Relaxed structures from a DFT study of these cases:
- a 2-atom Sb cluster on bare TiN(111), ending in Ti
- a single Sb adatom on bare TiN(111), ending in Ti
- a 3-atom Sb cluster on bare TiN(111), ending in Ti
- a 4-atom Sb cluster on bare TiN(111), ending in Ti
- a 5-atom Sb cluster on bare TiN(111), ending in Ti
- a 6-atom Sb cluster on bare TiN(111), ending in Ti

They can include metastable forms and reference structures, such as a clean host or a free molecule. Learned potentials proposed many of the starting structures, and made any amorphous part.

A slab (N36O12Sb5Ti48, net moment 1.1 μB), relaxed in PBEsol with the first 48 atoms held:
101
Lattice="10.3475 0 0 -5.1737 8.9612 0 0 0 26.7" pbc="T T F"
O 1.725 0 2
O 6.898 0 2
O -0.862 1.494 2
O 4.311 1.494 2
O 1.725 2.987 2
O 6.898 2.987 2
O -0.862 4.481 2
O 4.311 4.481 2
O -3.449 5.974 2
O 1.725 5.974 2
O -0.862 7.468 2
O 4.311 7.468 2
Ti 3.449 0 2.95
Ti 8.623 0 2.95
Ti 0.862 1.494 2.95
Ti 6.036 1.494 2.95
Ti -1.725 2.987 2.95
Ti 3.449 2.987 2.95
Ti 0.862 4.481 2.95
Ti 6.036 4.481 2.95
Ti -1.725 5.974 2.95
Ti 3.449 5.974 2.95
Ti -4.312 7.468 2.95
Ti 0.862 7.468 2.95
N 0 0 4.17
N 5.174 0 4.17
N 2.587 1.494 4.17
N 7.761 1.494 4.17
N 0 2.987 4.17
N 5.174 2.987 4.17
N -2.587 4.481 4.17
N 2.587 4.481 4.17
N 0 5.974 4.17
N 5.174 5.974 4.17
N -2.587 7.468 4.17
N 2.587 7.468 4.17
Ti 1.725 0 5.389
Ti 6.898 0 5.389
Ti -0.862 1.494 5.389
Ti 4.311 1.494 5.389
Ti 1.725 2.987 5.389
Ti 6.898 2.987 5.389
Ti -0.862 4.481 5.389
Ti 4.311 4.481 5.389
Ti -3.449 5.974 5.389
Ti 1.725 5.974 5.389
Ti -0.862 7.468 5.389
Ti 4.311 7.468 5.389
N 3.443 0.002 6.609
N 0.855 1.496 6.613
N 6.036 1.487 6.606
N -1.724 2.989 6.613
N 3.441 2.989 6.613
N 0.857 4.477 6.614
N 6.039 4.483 6.606
N -1.72 5.976 6.612
N 3.454 5.971 6.612
N -4.305 7.476 6.609
N 0.866 7.463 6.613
N 3.451 8.958 6.611
Ti 2.576 1.503 7.85
Ti 7.764 1.496 7.837
Ti 5.171 2.981 7.812
Ti -2.578 4.479 7.838
Ti 2.576 4.484 7.834
Ti 5.186 5.991 7.831
Ti -2.585 7.467 7.841
Ti 2.59 7.453 7.839
Ti -5.172 8.958 7.842
Ti -0.009 8.951 7.823
Ti -0.014 2.99 7.852
Ti 0.008 5.976 7.856
N 6.897 0.002 9.041
N 4.279 1.493 9.036
N 4.319 4.501 9.012
N 1.72 0.007 9.072
N 9.465 1.501 9.074
N 1.714 2.993 9.079
N 6.91 2.967 9.056
N -0.855 4.485 9.082
N -3.442 5.992 9.078
N 1.705 5.974 9.086
N -0.839 7.446 9.069
N 4.342 7.455 9.073
Ti 6.002 1.494 10.106
Ti 6.045 4.458 10.094
Ti -1.709 5.974 10.15
Ti 3.442 5.966 10.126
Ti 3.456 8.948 10.13
Ti -1.719 8.956 10.121
Ti 0.854 1.502 10.169
Ti 3.461 3.004 10.166
Ti 8.606 2.976 10.178
Ti 0.855 4.481 10.173
Ti -4.292 7.472 10.172
Ti 0.876 7.497 10.183
Sb 7.539 0.984 12.306
Sb 2.574 1.343 12.318
Sb 4.499 4.784 12.303
Sb 4.037 2.82 14.342
Sb 6.418 1.548 14.746

A slab (N36O12Sb5Ti48, net moment 0.4 μB), relaxed in r2SCAN+rVV10 with the first 48 atoms held:
101
Lattice="10.3475 0 0 -5.1737 8.9612 0 0 0 26.7" pbc="T T F"
O 1.725 0 2
O 6.898 0 2
O -0.862 1.494 2
O 4.311 1.494 2
O 1.725 2.987 2
O 6.898 2.987 2
O -0.862 4.481 2
O 4.311 4.481 2
O -3.449 5.974 2
O 1.725 5.974 2
O -0.862 7.468 2
O 4.311 7.468 2
Ti 3.449 0 2.95
Ti 8.623 0 2.95
Ti 0.862 1.494 2.95
Ti 6.036 1.494 2.95
Ti -1.725 2.987 2.95
Ti 3.449 2.987 2.95
Ti 0.862 4.481 2.95
Ti 6.036 4.481 2.95
Ti -1.725 5.974 2.95
Ti 3.449 5.974 2.95
Ti -4.312 7.468 2.95
Ti 0.862 7.468 2.95
N 0 0 4.17
N 5.174 0 4.17
N 2.587 1.494 4.17
N 7.761 1.494 4.17
N 0 2.987 4.17
N 5.174 2.987 4.17
N -2.587 4.481 4.17
N 2.587 4.481 4.17
N 0 5.974 4.17
N 5.174 5.974 4.17
N -2.587 7.468 4.17
N 2.587 7.468 4.17
Ti 1.725 0 5.389
Ti 6.898 0 5.389
Ti -0.862 1.494 5.389
Ti 4.311 1.494 5.389
Ti 1.725 2.987 5.389
Ti 6.898 2.987 5.389
Ti -0.862 4.481 5.389
Ti 4.311 4.481 5.389
Ti -3.449 5.974 5.389
Ti 1.725 5.974 5.389
Ti -0.862 7.468 5.389
Ti 4.311 7.468 5.389
N 3.447 0.002 6.63
N 0.865 1.492 6.63
N 6.036 1.493 6.623
N -1.725 2.991 6.623
N 3.447 2.983 6.619
N 0.861 4.481 6.623
N 6.03 4.483 6.623
N -1.732 5.982 6.628
N 3.454 5.97 6.623
N -4.311 7.468 6.637
N 0.866 7.47 6.623
N 3.46 8.959 6.628
Ti 7.776 1.496 7.849
Ti -0.005 5.989 7.849
Ti 0.007 0.011 7.883
Ti 2.584 1.488 7.882
Ti -0.001 2.979 7.856
Ti 5.172 2.986 7.855
Ti 2.587 4.479 7.855
Ti 7.739 4.488 7.857
Ti 5.17 5.968 7.875
Ti -2.58 7.479 7.883
Ti 2.604 7.453 7.856
Ti -0.007 8.956 7.856
N 6.886 2.993 9.043
N -0.892 4.481 9.042
N 1.736 5.967 9.043
N 1.74 8.936 9.041
N 1.742 0.03 9.106
N -0.852 1.486 9.118
N 4.313 1.472 9.082
N 1.705 2.978 9.082
N 4.312 4.482 9.107
N -3.44 5.987 9.099
N -0.874 7.473 9.119
N 4.318 7.482 9.099
Ti 6.047 1.506 10.146
Ti 0.867 4.497 10.146
Ti 3.47 0.011 10.248
Ti 0.86 1.517 10.249
Ti 3.445 2.98 10.193
Ti 8.594 2.993 10.171
Ti 6.046 4.465 10.23
Ti 3.431 5.975 10.23
Ti 0.881 7.446 10.171
Ti -4.306 7.478 10.182
Ti -1.717 5.942 10.257
Ti 3.418 8.952 10.257
Sb -0.627 3.937 12.418
Sb 5.306 6.205 12.438
Sb 1.147 8.893 12.417
Sb 5.235 2.853 12.48
Sb 2.441 4.467 12.481

A slab (N36O12Sb5Ti48), relaxed in RPBE with the first 48 atoms held:
101
Lattice="10.3475 0 0 -5.1737 8.9612 0 0 0 26.7" pbc="T T F"
O 1.725 0 2
O 6.898 0 2
O -0.862 1.494 2
O 4.311 1.494 2
O 1.725 2.987 2
O 6.898 2.987 2
O -0.862 4.481 2
O 4.311 4.481 2
O -3.449 5.974 2
O 1.725 5.974 2
O -0.862 7.468 2
O 4.311 7.468 2
Ti 3.449 0 2.95
Ti 8.623 0 2.95
Ti 0.862 1.494 2.95
Ti 6.036 1.494 2.95
Ti -1.725 2.987 2.95
Ti 3.449 2.987 2.95
Ti 0.862 4.481 2.95
Ti 6.036 4.481 2.95
Ti -1.725 5.974 2.95
Ti 3.449 5.974 2.95
Ti -4.312 7.468 2.95
Ti 0.862 7.468 2.95
N 0 0 4.17
N 5.174 0 4.17
N 2.587 1.494 4.17
N 7.761 1.494 4.17
N 0 2.987 4.17
N 5.174 2.987 4.17
N -2.587 4.481 4.17
N 2.587 4.481 4.17
N 0 5.974 4.17
N 5.174 5.974 4.17
N -2.587 7.468 4.17
N 2.587 7.468 4.17
Ti 1.725 0 5.389
Ti 6.898 0 5.389
Ti -0.862 1.494 5.389
Ti 4.311 1.494 5.389
Ti 1.725 2.987 5.389
Ti 6.898 2.987 5.389
Ti -0.862 4.481 5.389
Ti 4.311 4.481 5.389
Ti -3.449 5.974 5.389
Ti 1.725 5.974 5.389
Ti -0.862 7.468 5.389
Ti 4.311 7.468 5.389
N 3.448 0.002 6.663
N 0.865 1.494 6.663
N 6.036 1.492 6.658
N -1.725 2.99 6.657
N 3.447 2.983 6.654
N 0.861 4.48 6.658
N 6.03 4.483 6.658
N -1.731 5.981 6.663
N 3.454 5.97 6.658
N -4.311 7.468 6.67
N 0.865 7.469 6.657
N 3.459 8.959 6.663
Ti 0.008 0.012 7.934
Ti 2.584 1.489 7.935
Ti 7.773 1.496 7.905
Ti -0.002 2.979 7.912
Ti 5.173 2.986 7.908
Ti 2.586 4.48 7.908
Ti 7.74 4.486 7.912
Ti -0.004 5.987 7.905
Ti 5.171 5.969 7.928
Ti -2.581 7.48 7.934
Ti 2.602 7.453 7.912
Ti -0.006 8.956 7.912
N 6.886 2.992 9.127
N -0.89 4.482 9.125
N 1.735 5.966 9.127
N 1.74 8.938 9.125
N 1.742 0.03 9.186
N -0.854 1.484 9.195
N 4.312 1.475 9.16
N 1.708 2.978 9.161
N 4.312 4.482 9.181
N -3.437 5.985 9.175
N -0.875 7.471 9.196
N 4.315 7.483 9.175
Ti 3.473 0.01 10.34
Ti 0.858 1.52 10.341
Ti 6.041 1.504 10.251
Ti 3.45 2.988 10.292
Ti 8.598 2.992 10.268
Ti 0.869 4.49 10.251
Ti 6.041 4.468 10.329
Ti 3.436 5.972 10.329
Ti 0.879 7.449 10.268
Ti -4.308 7.474 10.27
Ti -1.717 5.943 10.35
Ti 3.419 8.953 10.35
Sb 5.241 2.861 12.634
Sb -0.636 3.915 12.571
Sb 2.446 4.476 12.635
Sb 5.326 6.239 12.591
Sb 1.133 8.874 12.57

A slab (N36O12Sb5Ti48, net moment 5.3 μB), relaxed in r2SCAN+rVV10 with the first 48 atoms held:
101
Lattice="10.3475 0 0 -5.1737 8.9612 0 0 0 26.7" pbc="T T F"
O 1.725 0 2
O 6.898 0 2
O -0.862 1.494 2
O 4.311 1.494 2
O 1.725 2.987 2
O 6.898 2.987 2
O -0.862 4.481 2
O 4.311 4.481 2
O -3.449 5.974 2
O 1.725 5.974 2
O -0.862 7.468 2
O 4.311 7.468 2
Ti 3.449 0 2.95
Ti 8.623 0 2.95
Ti 0.862 1.494 2.95
Ti 6.036 1.494 2.95
Ti -1.725 2.987 2.95
Ti 3.449 2.987 2.95
Ti 0.862 4.481 2.95
Ti 6.036 4.481 2.95
Ti -1.725 5.974 2.95
Ti 3.449 5.974 2.95
Ti -4.312 7.468 2.95
Ti 0.862 7.468 2.95
N 0 0 4.17
N 5.174 0 4.17
N 2.587 1.494 4.17
N 7.761 1.494 4.17
N 0 2.987 4.17
N 5.174 2.987 4.17
N -2.587 4.481 4.17
N 2.587 4.481 4.17
N 0 5.974 4.17
N 5.174 5.974 4.17
N -2.587 7.468 4.17
N 2.587 7.468 4.17
Ti 1.725 0 5.389
Ti 6.898 0 5.389
Ti -0.862 1.494 5.389
Ti 4.311 1.494 5.389
Ti 1.725 2.987 5.389
Ti 6.898 2.987 5.389
Ti -0.862 4.481 5.389
Ti 4.311 4.481 5.389
Ti -3.449 5.974 5.389
Ti 1.725 5.974 5.389
Ti -0.862 7.468 5.389
Ti 4.311 7.468 5.389
N 3.445 0.001 6.627
N 0.859 1.495 6.629
N 6.038 1.49 6.622
N -1.722 2.99 6.628
N 3.444 2.987 6.626
N 0.857 4.479 6.63
N 6.039 4.484 6.623
N -1.725 5.977 6.628
N 3.45 5.971 6.627
N -4.308 7.473 6.626
N 0.865 7.463 6.627
N 3.451 8.959 6.627
Ti 5.171 2.98 7.838
Ti -0.003 8.956 7.847
Ti 2.581 1.501 7.879
Ti 7.766 1.498 7.865
Ti -0.008 2.986 7.875
Ti -2.58 4.476 7.865
Ti 2.578 4.476 7.855
Ti 0 5.976 7.877
Ti 5.177 5.988 7.857
Ti -2.59 7.468 7.869
Ti 2.588 7.458 7.86
Ti -5.169 8.957 7.869
N 4.317 4.5 9.042
N 1.723 -0.001 9.099
N 6.898 0.003 9.071
N 4.282 1.497 9.07
N 9.468 1.498 9.095
N 1.72 2.992 9.107
N 6.908 2.968 9.077
N -0.851 4.485 9.095
N -3.447 5.989 9.09
N 1.703 5.976 9.079
N -0.841 7.446 9.077
N 4.332 7.451 9.088
Ti 0.856 1.501 10.218
Ti 6.011 1.498 10.159
Ti 3.464 3.013 10.224
Ti 8.612 2.987 10.234
Ti 0.857 4.497 10.226
Ti 6.045 4.461 10.155
Ti -1.712 5.979 10.225
Ti 3.426 5.966 10.185
Ti -4.302 7.471 10.244
Ti 0.873 7.486 10.246
Ti -1.707 8.949 10.174
Ti 3.465 8.944 10.182
Sb 7.537 0.982 12.37
Sb 2.567 1.314 12.38
Sb 4.551 4.854 12.383
Sb 4.024 2.834 14.38
Sb 6.388 1.518 14.81

A slab (N36O12Sb5Ti48, net moment 3.4 μB), relaxed in RPBE with the first 48 atoms held:
101
Lattice="10.3475 0 0 -5.1737 8.9612 0 0 0 26.7" pbc="T T F"
O 1.725 0 2
O 6.898 0 2
O -0.862 1.494 2
O 4.311 1.494 2
O 1.725 2.987 2
O 6.898 2.987 2
O -0.862 4.481 2
O 4.311 4.481 2
O -3.449 5.974 2
O 1.725 5.974 2
O -0.862 7.468 2
O 4.311 7.468 2
Ti 3.449 0 2.95
Ti 8.623 0 2.95
Ti 0.862 1.494 2.95
Ti 6.036 1.494 2.95
Ti -1.725 2.987 2.95
Ti 3.449 2.987 2.95
Ti 0.862 4.481 2.95
Ti 6.036 4.481 2.95
Ti -1.725 5.974 2.95
Ti 3.449 5.974 2.95
Ti -4.312 7.468 2.95
Ti 0.862 7.468 2.95
N 0 0 4.17
N 5.174 0 4.17
N 2.587 1.494 4.17
N 7.761 1.494 4.17
N 0 2.987 4.17
N 5.174 2.987 4.17
N -2.587 4.481 4.17
N 2.587 4.481 4.17
N 0 5.974 4.17
N 5.174 5.974 4.17
N -2.587 7.468 4.17
N 2.587 7.468 4.17
Ti 1.725 0 5.389
Ti 6.898 0 5.389
Ti -0.862 1.494 5.389
Ti 4.311 1.494 5.389
Ti 1.725 2.987 5.389
Ti 6.898 2.987 5.389
Ti -0.862 4.481 5.389
Ti 4.311 4.481 5.389
Ti -3.449 5.974 5.389
Ti 1.725 5.974 5.389
Ti -0.862 7.468 5.389
Ti 4.311 7.468 5.389
N 3.445 0.002 6.659
N 0.858 1.496 6.662
N 6.036 1.489 6.655
N -1.724 2.989 6.661
N 3.443 2.988 6.661
N 0.858 4.478 6.663
N 6.039 4.483 6.656
N -1.722 5.976 6.661
N 3.451 5.972 6.661
N -4.307 7.473 6.658
N 0.864 7.463 6.661
N 3.45 8.959 6.659
Ti 2.58 1.501 7.932
Ti 7.763 1.497 7.919
Ti -0.012 2.987 7.929
Ti 5.172 2.981 7.893
Ti -2.58 4.477 7.918
Ti 2.579 4.481 7.913
Ti 0.005 5.977 7.933
Ti 5.181 5.988 7.911
Ti -2.586 7.467 7.92
Ti 2.589 7.457 7.918
Ti -5.172 8.958 7.921
Ti -0.006 8.954 7.903
N 6.896 0.003 9.148
N 4.285 1.493 9.146
N 4.318 4.498 9.122
N 1.721 0.003 9.171
N 9.468 1.501 9.175
N 1.716 2.991 9.182
N 6.908 2.969 9.159
N -0.855 4.484 9.177
N -3.445 5.99 9.172
N 1.705 5.974 9.174
N -0.842 7.448 9.165
N 4.337 7.456 9.17
Ti 0.856 1.499 10.319
Ti 6.009 1.497 10.264
Ti 3.46 3.005 10.326
Ti 8.608 2.98 10.33
Ti 0.855 4.485 10.318
Ti 6.045 4.461 10.25
Ti -1.71 5.975 10.307
Ti 3.438 5.967 10.277
Ti -4.293 7.472 10.322
Ti 0.874 7.491 10.336
Ti 3.458 8.949 10.281
Ti -1.719 8.955 10.273
Sb 7.55 0.96 12.52
Sb 2.567 1.326 12.531
Sb 4.515 4.825 12.518
Sb 4.034 2.835 14.626
Sb 6.442 1.522 15.034

A slab (N36O12Sb6Ti48), relaxed in PBEsol with the first 48 atoms held:
102
Lattice="10.3475 0 0 -5.1737 8.9612 0 0 0 26.7" pbc="T T F"
O 1.725 0 2
O 6.898 0 2
O -0.862 1.494 2
O 4.311 1.494 2
O 1.725 2.987 2
O 6.898 2.987 2
O -0.862 4.481 2
O 4.311 4.481 2
O -3.449 5.974 2
O 1.725 5.974 2
O -0.862 7.468 2
O 4.311 7.468 2
Ti 3.449 0 2.95
Ti 8.623 0 2.95
Ti 0.862 1.494 2.95
Ti 6.036 1.494 2.95
Ti -1.725 2.987 2.95
Ti 3.449 2.987 2.95
Ti 0.862 4.481 2.95
Ti 6.036 4.481 2.95
Ti -1.725 5.974 2.95
Ti 3.449 5.974 2.95
Ti -4.312 7.468 2.95
Ti 0.862 7.468 2.95
N 0 0 4.17
N 5.174 0 4.17
N 2.587 1.494 4.17
N 7.761 1.494 4.17
N 0 2.987 4.17
N 5.174 2.987 4.17
N -2.587 4.481 4.17
N 2.587 4.481 4.17
N 0 5.974 4.17
N 5.174 5.974 4.17
N -2.587 7.468 4.17
N 2.587 7.468 4.17
Ti 1.725 0 5.389
Ti 6.898 0 5.389
Ti -0.862 1.494 5.389
Ti 4.311 1.494 5.389
Ti 1.725 2.987 5.389
Ti 6.898 2.987 5.389
Ti -0.862 4.481 5.389
Ti 4.311 4.481 5.389
Ti -3.449 5.974 5.389
Ti 1.725 5.974 5.389
Ti -0.862 7.468 5.389
Ti 4.311 7.468 5.389
N 8.624 0.001 6.615
N 0.865 1.488 6.605
N 6.031 1.494 6.62
N 3.448 2.987 6.615
N 8.621 2.985 6.611
N 0.866 4.481 6.611
N 6.032 4.482 6.619
N -1.725 5.975 6.617
N 3.451 5.978 6.62
N -4.308 7.466 6.617
N 0.863 7.472 6.619
N -1.724 8.957 6.617
Ti 0.003 0.001 7.839
Ti 2.584 1.491 7.839
Ti 7.758 1.491 7.845
Ti 0.009 2.971 7.818
Ti 5.167 2.991 7.845
Ti 2.59 4.482 7.845
Ti 7.753 4.476 7.832
Ti 0.008 5.979 7.832
Ti 5.178 5.98 7.85
Ti 2.587 7.476 7.845
Ti -0.007 8.96 7.85
Ti -2.584 7.462 7.852
N 4.295 1.494 9.046
N -0.857 4.471 8.997
N 4.32 7.483 9.046
N 1.724 0 9.084
N 9.481 1.483 9.059
N 1.736 2.986 9.059
N 6.875 2.993 9.067
N 4.33 4.501 9.076
N 6.898 5.944 9.067
N 1.731 5.998 9.067
N -0.836 7.453 9.067
N 1.698 8.956 9.076
Ti 8.626 0.013 10.146
Ti -1.719 2.997 10.119
Ti 3.436 2.991 10.147
Ti 0.851 4.48 10.119
Ti -1.714 5.956 10.137
Ti 0.86 1.497 10.175
Ti 6.024 1.494 10.154
Ti 6.04 4.481 10.206
Ti 3.455 5.985 10.154
Ti -4.308 7.462 10.165
Ti 0.86 7.464 10.206
Ti -1.722 8.956 10.165
Sb 2.758 1.524 12.449
Sb 7.631 1.58 12.381
Sb -0.766 4.313 12.397
Sb 2.578 4.638 12.381
Sb -2.482 7.286 12.418
Sb 5.062 8.83 12.448

A slab (N36O12Sb6Ti48), relaxed in PBEsol with the first 48 atoms held:
102
Lattice="10.3475 0 0 -5.1737 8.9612 0 0 0 26.7" pbc="T T F"
O 1.725 0 2
O 6.898 0 2
O -0.862 1.494 2
O 4.311 1.494 2
O 1.725 2.987 2
O 6.898 2.987 2
O -0.862 4.481 2
O 4.311 4.481 2
O -3.449 5.974 2
O 1.725 5.974 2
O -0.862 7.468 2
O 4.311 7.468 2
Ti 3.449 0 2.95
Ti 8.623 0 2.95
Ti 0.862 1.494 2.95
Ti 6.036 1.494 2.95
Ti -1.725 2.987 2.95
Ti 3.449 2.987 2.95
Ti 0.862 4.481 2.95
Ti 6.036 4.481 2.95
Ti -1.725 5.974 2.95
Ti 3.449 5.974 2.95
Ti -4.312 7.468 2.95
Ti 0.862 7.468 2.95
N 0 0 4.17
N 5.174 0 4.17
N 2.587 1.494 4.17
N 7.761 1.494 4.17
N 0 2.987 4.17
N 5.174 2.987 4.17
N -2.587 4.481 4.17
N 2.587 4.481 4.17
N 0 5.974 4.17
N 5.174 5.974 4.17
N -2.587 7.468 4.17
N 2.587 7.468 4.17
Ti 1.725 0 5.389
Ti 6.898 0 5.389
Ti -0.862 1.494 5.389
Ti 4.311 1.494 5.389
Ti 1.725 2.987 5.389
Ti 6.898 2.987 5.389
Ti -0.862 4.481 5.389
Ti 4.311 4.481 5.389
Ti -3.449 5.974 5.389
Ti 1.725 5.974 5.389
Ti -0.862 7.468 5.389
Ti 4.311 7.468 5.389
N 3.446 0.001 6.612
N 8.623 0.003 6.605
N 0.864 1.499 6.607
N 6.032 1.502 6.616
N -1.723 2.991 6.611
N 3.455 2.982 6.617
N 0.872 4.483 6.611
N 6.039 4.473 6.617
N -1.728 5.977 6.607
N 3.452 5.971 6.62
N 0.861 7.47 6.605
N 6.031 7.462 6.612
Ti 0.003 0.004 7.821
Ti 5.172 0.007 7.832
Ti 2.577 1.498 7.847
Ti 7.756 1.499 7.832
Ti 0.014 2.991 7.838
Ti -2.585 4.491 7.847
Ti -0.005 5.974 7.821
Ti -2.595 7.459 7.839
Ti 2.585 7.471 7.822
Ti 5.176 2.987 7.864
Ti 2.608 4.471 7.851
Ti 5.172 5.953 7.852
N -0.856 1.503 9.042
N 1.731 5.96 9.022
N -0.871 7.469 9.044
N 4.323 7.457 9.022
N 1.697 0.018 9.06
N 6.894 0.011 9.061
N 4.307 1.499 9.077
N 1.741 2.971 9.081
N 6.899 2.995 9.077
N -0.861 4.515 9.06
N 4.313 4.481 9.119
N 6.907 5.953 9.081
Ti 3.435 0.011 10.123
Ti 8.632 0.004 10.106
Ti -1.722 3.007 10.123
Ti 0.87 4.48 10.12
Ti -4.31 7.465 10.121
Ti 0.859 7.465 10.106
Ti 0.84 1.493 10.174
Ti 6.057 1.465 10.194
Ti 3.45 2.977 10.179
Ti 6.05 4.479 10.179
Ti -1.709 5.995 10.174
Ti 3.428 6.019 10.198
Sb 8.203 1.666 12.348
Sb -0.361 8.685 12.345
Sb 1.221 5.819 12.357
Sb 4.702 7.834 12.361
Sb 6.625 0.474 14.419
Sb 2.865 6.98 14.388

A slab (N36O12Sb6Ti48), relaxed in PBEsol with the first 48 atoms held:
102
Lattice="10.3475 0 0 -5.1737 8.9612 0 0 0 26.7" pbc="T T F"
O 1.725 0 2
O 6.898 0 2
O -0.862 1.494 2
O 4.311 1.494 2
O 1.725 2.987 2
O 6.898 2.987 2
O -0.862 4.481 2
O 4.311 4.481 2
O -3.449 5.974 2
O 1.725 5.974 2
O -0.862 7.468 2
O 4.311 7.468 2
Ti 3.449 0 2.95
Ti 8.623 0 2.95
Ti 0.862 1.494 2.95
Ti 6.036 1.494 2.95
Ti -1.725 2.987 2.95
Ti 3.449 2.987 2.95
Ti 0.862 4.481 2.95
Ti 6.036 4.481 2.95
Ti -1.725 5.974 2.95
Ti 3.449 5.974 2.95
Ti -4.312 7.468 2.95
Ti 0.862 7.468 2.95
N 0 0 4.17
N 5.174 0 4.17
N 2.587 1.494 4.17
N 7.761 1.494 4.17
N 0 2.987 4.17
N 5.174 2.987 4.17
N -2.587 4.481 4.17
N 2.587 4.481 4.17
N 0 5.974 4.17
N 5.174 5.974 4.17
N -2.587 7.468 4.17
N 2.587 7.468 4.17
Ti 1.725 0 5.389
Ti 6.898 0 5.389
Ti -0.862 1.494 5.389
Ti 4.311 1.494 5.389
Ti 1.725 2.987 5.389
Ti 6.898 2.987 5.389
Ti -0.862 4.481 5.389
Ti 4.311 4.481 5.389
Ti -3.449 5.974 5.389
Ti 1.725 5.974 5.389
Ti -0.862 7.468 5.389
Ti 4.311 7.468 5.389
N 3.452 0.005 6.613
N 8.621 0.002 6.612
N 0.863 1.494 6.612
N 6.038 1.496 6.612
N -1.723 2.985 6.612
N 3.45 2.991 6.612
N 0.865 4.48 6.612
N 6.036 4.481 6.612
N -1.722 5.971 6.613
N 3.447 5.974 6.612
N 0.863 7.468 6.612
N 6.032 7.469 6.613
Ti 5.176 0.013 7.83
Ti 2.596 1.502 7.83
Ti 7.761 1.494 7.843
Ti -2.578 4.474 7.83
Ti 2.587 4.481 7.843
Ti 0.003 5.963 7.83
Ti 5.163 5.979 7.83
Ti -2.587 7.468 7.821
Ti 5.162 8.958 7.83
Ti 0 2.988 7.852
Ti 5.173 2.986 7.851
Ti 2.588 7.468 7.852
N -3.439 5.992 9.015
N -0.88 7.469 9.015
N -3.439 8.947 9.015
N 6.92 0.001 9.062
N -0.872 1.513 9.062
N 4.318 1.505 9.088
N 1.715 3.006 9.062
N 6.888 2.971 9.062
N -0.856 4.473 9.088
N 4.302 4.463 9.062
N 1.746 5.976 9.063
N 4.301 7.469 9.088
Ti 0.87 1.485 10.106
Ti 6.043 4.493 10.106
Ti 0.851 7.471 10.106
Ti 8.621 0.005 10.179
Ti 6.04 1.497 10.178
Ti -1.724 2.986 10.177
Ti 3.451 2.992 10.178
Ti 0.867 4.482 10.179
Ti -1.73 5.986 10.16
Ti 3.448 5.975 10.178
Ti -4.298 7.469 10.16
Ti -1.728 8.955 10.16
Sb 0.041 2.908 12.345
Sb 5.222 3.07 12.344
Sb 2.498 7.465 12.345
Sb 1.631 0.164 12.424
Sb 6.806 5.818 12.425
Sb -0.673 7.466 12.424

A slab (N36O12Sb6Ti48), relaxed in r2SCAN+rVV10 with the first 48 atoms held:
102
Lattice="10.3475 0 0 -5.1737 8.9612 0 0 0 26.7" pbc="T T F"
O 1.725 0 2
O 6.898 0 2
O -0.862 1.494 2
O 4.311 1.494 2
O 1.725 2.987 2
O 6.898 2.987 2
O -0.862 4.481 2
O 4.311 4.481 2
O -3.449 5.974 2
O 1.725 5.974 2
O -0.862 7.468 2
O 4.311 7.468 2
Ti 3.449 0 2.95
Ti 8.623 0 2.95
Ti 0.862 1.494 2.95
Ti 6.036 1.494 2.95
Ti -1.725 2.987 2.95
Ti 3.449 2.987 2.95
Ti 0.862 4.481 2.95
Ti 6.036 4.481 2.95
Ti -1.725 5.974 2.95
Ti 3.449 5.974 2.95
Ti -4.312 7.468 2.95
Ti 0.862 7.468 2.95
N 0 0 4.17
N 5.174 0 4.17
N 2.587 1.494 4.17
N 7.761 1.494 4.17
N 0 2.987 4.17
N 5.174 2.987 4.17
N -2.587 4.481 4.17
N 2.587 4.481 4.17
N 0 5.974 4.17
N 5.174 5.974 4.17
N -2.587 7.468 4.17
N 2.587 7.468 4.17
Ti 1.725 0 5.389
Ti 6.898 0 5.389
Ti -0.862 1.494 5.389
Ti 4.311 1.494 5.389
Ti 1.725 2.987 5.389
Ti 6.898 2.987 5.389
Ti -0.862 4.481 5.389
Ti 4.311 4.481 5.389
Ti -3.449 5.974 5.389
Ti 1.725 5.974 5.389
Ti -0.862 7.468 5.389
Ti 4.311 7.468 5.389
N 3.45 0.002 6.626
N 8.62 0 6.625
N 0.862 1.494 6.625
N 6.037 1.497 6.625
N -1.722 2.985 6.625
N 3.451 2.99 6.625
N 0.863 4.478 6.625
N 6.036 4.48 6.625
N -1.724 5.973 6.626
N 3.446 5.975 6.625
N 0.863 7.468 6.625
N 6.034 7.468 6.626
Ti -2.587 7.468 7.849
Ti 5.175 0.012 7.852
Ti 2.596 1.5 7.852
Ti 7.761 1.493 7.866
Ti 0.001 2.986 7.88
Ti 5.174 2.988 7.88
Ti -2.578 4.474 7.851
Ti 2.587 4.481 7.866
Ti 0.001 5.963 7.851
Ti 5.163 5.979 7.851
Ti 2.585 7.468 7.88
Ti 5.163 8.956 7.852
N -3.441 5.988 9.044
N -0.879 7.468 9.044
N -3.441 8.947 9.044
N -0.87 1.514 9.087
N 4.318 1.505 9.11
N 1.711 3.005 9.087
N 6.884 2.97 9.087
N -0.856 4.47 9.11
N 4.304 4.46 9.087
N 1.746 5.978 9.087
N 4.298 7.468 9.11
N 1.747 8.958 9.087
Ti 8.621 0.009 10.228
Ti 0.871 1.479 10.162
Ti 6.044 1.491 10.228
Ti 3.443 2.993 10.228
Ti 8.616 2.982 10.227
Ti 0.871 4.484 10.228
Ti 6.044 4.495 10.162
Ti -1.728 5.98 10.215
Ti 3.448 5.966 10.228
Ti -4.304 7.468 10.215
Ti 0.846 7.468 10.162
Ti -1.728 8.956 10.216
Sb 0.027 2.934 12.398
Sb 5.204 3.039 12.398
Sb 2.527 7.465 12.398
Sb 1.626 0.169 12.486
Sb 6.801 5.807 12.486
Sb -0.667 7.466 12.486
